Relaxed structures: I41/amd BaCu2O2(001) on Fd-3m Si(110)

2 cells of BaCu2O2(001) on 3 of Si(110), with [100] along [001]; the film is strained by +1.2% and −4.6% in the plane and +1.8% along its normal. The learned potential PET-MAD placed the film on the substrate, for up to three pairs of terminations. DFT then relaxed up to 6 Å on each side of the interface, with the rest of the substrate held and the rest of the film rigid, and the same atoms of each slab alone.

The interface (16 Ba, 32 Cu, 6 H, 32 O and 72 Si atoms), relaxed in r2SCAN+rVV10:
158
Lattice="0 5.431 0 -11.5209 0 0 0 0 56" pbc="T T F"
H -11.513 2.223 6.546
H -7.673 2.223 6.546
H -3.832 2.223 6.546
H -9.589 4.58 6.545
H -5.749 4.58 6.545
H -1.909 4.58 6.545
Si -9.593 0.02 7.761
Si -5.753 0.02 7.761
Si -1.913 0.02 7.761
Si -11.513 1.355 7.762
Si -7.672 1.355 7.762
Si -3.832 1.355 7.762
Si -11.515 2.723 9.662
Si -7.675 2.723 9.662
Si -3.834 2.723 9.662
Si -9.594 4.077 9.66
Si -5.754 4.077 9.66
Si -1.914 4.077 9.66
Si -9.599 0.004 11.575
Si -5.758 0.004 11.575
Si -1.918 0.004 11.575
Si -11.517 1.359 11.574
Si -7.677 1.359 11.574
Si -3.836 1.359 11.574
Si -7.681 2.716 13.489
Si -3.84 2.716 13.489
Si 0 2.716 13.489
Si -9.601 4.073 13.489
Si -5.76 4.073 13.489
Si -1.92 4.073 13.489
Si -9.601 0 15.409
Si -5.76 0 15.409
Si -1.92 0 15.409
Si -7.681 1.358 15.409
Si -3.84 1.358 15.409
Si 0 1.358 15.409
Si -7.681 2.716 17.329
Si -3.84 2.716 17.329
Si 0 2.716 17.329
Si -9.601 4.073 17.329
Si -5.76 4.073 17.329
Si -1.92 4.073 17.329
Si -9.601 0 19.249
Si -5.76 0 19.249
Si -1.92 0 19.249
Si -7.681 1.358 19.249
Si -3.84 1.358 19.249
Si 0 1.358 19.249
Si -7.681 2.716 21.169
Si -3.84 2.716 21.169
Si 0 2.716 21.169
Si -9.601 4.073 21.169
Si -5.76 4.073 21.169
Si -1.92 4.073 21.169
Si -9.601 0 23.089
Si -5.76 0 23.089
Si -1.92 0 23.089
Si -7.681 1.358 23.089
Si -3.84 1.358 23.089
Si 0 1.358 23.089
Si -7.687 2.706 25.045
Si -3.834 2.719 24.991
Si -0.014 2.721 25.006
Si -9.594 4.069 24.991
Si -5.775 4.067 25.006
Si -1.926 4.082 25.045
Si -9.604 0.038 26.882
Si -5.782 0.039 26.879
Si -3.843 1.32 26.882
Si -0.022 1.318 26.879
Si -7.691 1.424 27.049
Si -1.931 5.364 27.048
Si -3.97 2.783 28.669
Si -9.731 4.008 28.671
Si -11.486 2.454 28.922
Si -7.665 2.971 28.938
Si -1.903 3.818 28.939
Si -5.726 4.336 28.924
Cu -5.419 2.279 30.329
Cu -11.178 4.513 30.332
O -7.546 2.456 30.53
O -1.785 4.333 30.531
Ba -7.929 0.132 31.176
Ba -2.169 1.227 31.175
O -11.039 0.485 31.742
O -5.274 0.879 31.741
Cu -10.665 1.83 32.883
Cu -4.89 2.163 32.929
Cu -10.651 4.632 32.931
Cu -4.904 4.965 32.883
Ba -7.707 3.171 33.935
Ba -1.947 3.621 33.935
O -7.753 0.466 34.038
O -1.993 0.896 34.039
O -10.327 3.219 33.992
O -4.567 3.576 33.992
Cu -9.21 0.57 35.163
Cu -6.301 0.587 35.176
Cu -3.45 0.792 35.163
Cu -0.541 0.775 35.176
O -10.631 0.68 36.339
O -4.87 0.68 36.339
Ba -10.627 3.398 36.47
O -7.75 3.394 36.529
Ba -4.867 3.398 36.47
O -1.989 3.394 36.529
Cu -7.746 2.034 37.745
Cu -1.985 2.034 37.745
Cu -7.747 4.75 37.751
Cu -1.986 4.75 37.751
Ba -10.628 0.686 39.028
O -7.748 0.679 38.969
Ba -4.868 0.686 39.028
O -1.988 0.679 38.969
O -10.63 3.405 39.158
O -4.87 3.405 39.158
Cu -9.193 3.401 40.303
Cu -6.312 3.399 40.298
Cu -3.432 3.401 40.303
Cu -0.552 3.399 40.298
O -7.751 3.396 41.441
O -1.99 3.396 41.441
O -10.63 0.678 41.631
Ba -7.747 0.682 41.572
O -4.87 0.678 41.631
Ba -1.987 0.682 41.572
Cu -10.626 4.749 42.847
Cu -4.866 4.749 42.847
Cu -10.627 2.035 42.853
Cu -4.866 2.035 42.853
O -10.629 3.395 44.071
Ba -7.748 3.401 44.13
O -4.868 3.395 44.071
Ba -1.988 3.401 44.13
O -7.75 0.689 44.26
O -1.99 0.689 44.26
Cu -9.175 0.686 45.445
Cu -3.415 0.686 45.445
Cu -6.337 0.686 45.466
Cu -0.577 0.686 45.466
O -10.627 0.681 46.594
O -4.866 0.681 46.594
O -7.62 3.398 46.616
O -1.86 3.398 46.616
Ba -10.617 3.397 46.709
Ba -4.856 3.397 46.709
Cu -7.698 1.976 47.754
Cu -1.938 1.976 47.754
Cu -7.7 4.819 47.754
Cu -1.939 4.819 47.754
O -7.713 0.682 49.018
O -1.953 0.682 49.018
Cu -8.807 3.392 49.309
Cu -3.046 3.392 49.309
O -10.612 3.393 49.383
O -4.852 3.393 49.383
Ba -10.783 0.676 49.455
Ba -5.022 0.676 49.455

The strained slab of I41/amd BaCu2O2(001) alone (16 Ba, 32 Cu and 32 O atoms), relaxed in r2SCAN+rVV10:
80
Lattice="0 5.431 0 -11.5209 0 0 0 0 32" pbc="T T F"
Ba -8.122 0.281 6.896
Ba -2.373 1.094 6.894
Cu -6.059 2.374 7.002
O -7.545 3.351 6.99
O -1.796 3.457 6.984
Cu -0.308 4.431 6.995
O -10.654 0.419 7.334
O -4.9 0.939 7.333
Cu -10.729 1.827 8.528
Cu -4.971 4.958 8.522
Cu -4.812 1.963 8.986
Cu -10.568 4.816 8.973
Ba -7.773 3.235 9.662
Ba -2.014 3.564 9.66
O -7.776 0.53 9.758
O -2.016 0.838 9.759
O -10.578 3.154 9.755
O -4.815 3.634 9.752
Cu -9.235 0.588 10.905
Cu -6.299 0.629 10.884
Cu -0.539 0.739 10.885
Cu -3.473 0.78 10.909
O -10.655 0.683 12.103
O -4.894 0.683 12.103
Ba -10.651 3.401 12.234
Ba -4.891 3.401 12.234
O -7.774 3.397 12.293
O -2.013 3.397 12.293
Cu -7.77 2.037 13.509
Cu -2.009 2.037 13.509
Cu -7.771 4.754 13.515
Cu -2.01 4.754 13.515
O -7.772 0.683 14.733
O -2.012 0.683 14.733
Ba -10.652 0.689 14.792
Ba -4.892 0.689 14.792
O -10.654 3.408 14.922
O -4.894 3.408 14.922
Cu -9.217 3.404 16.066
Cu -6.336 3.403 16.062
Cu -3.456 3.404 16.066
Cu -0.576 3.403 16.062
O -7.775 3.399 17.205
O -2.014 3.399 17.205
Ba -7.771 0.686 17.336
Ba -2.011 0.686 17.336
O -10.654 0.682 17.395
O -4.894 0.682 17.395
Cu -10.651 2.038 18.617
Cu -4.89 2.038 18.617
Cu -10.65 4.753 18.611
Cu -4.89 4.753 18.611
O -10.653 3.398 19.835
O -4.892 3.398 19.835
Ba -7.772 3.404 19.894
Ba -2.012 3.404 19.894
O -7.774 0.693 20.024
O -2.014 0.693 20.024
Cu -9.199 0.69 21.209
Cu -6.361 0.69 21.23
Cu -3.439 0.69 21.209
Cu -0.601 0.69 21.23
O -10.65 0.685 22.358
O -4.89 0.685 22.358
O -7.644 3.401 22.38
O -1.884 3.401 22.38
Ba -10.641 3.4 22.472
Ba -4.88 3.4 22.472
Cu -7.722 1.98 23.518
Cu -1.962 1.98 23.518
Cu -7.724 4.822 23.518
Cu -1.963 4.822 23.518
O -7.737 0.685 24.782
O -1.977 0.685 24.782
O -10.636 3.397 25.147
Cu -8.831 3.396 25.073
O -4.876 3.397 25.147
Cu -3.07 3.396 25.073
Ba -10.807 0.679 25.219
Ba -5.046 0.679 25.219
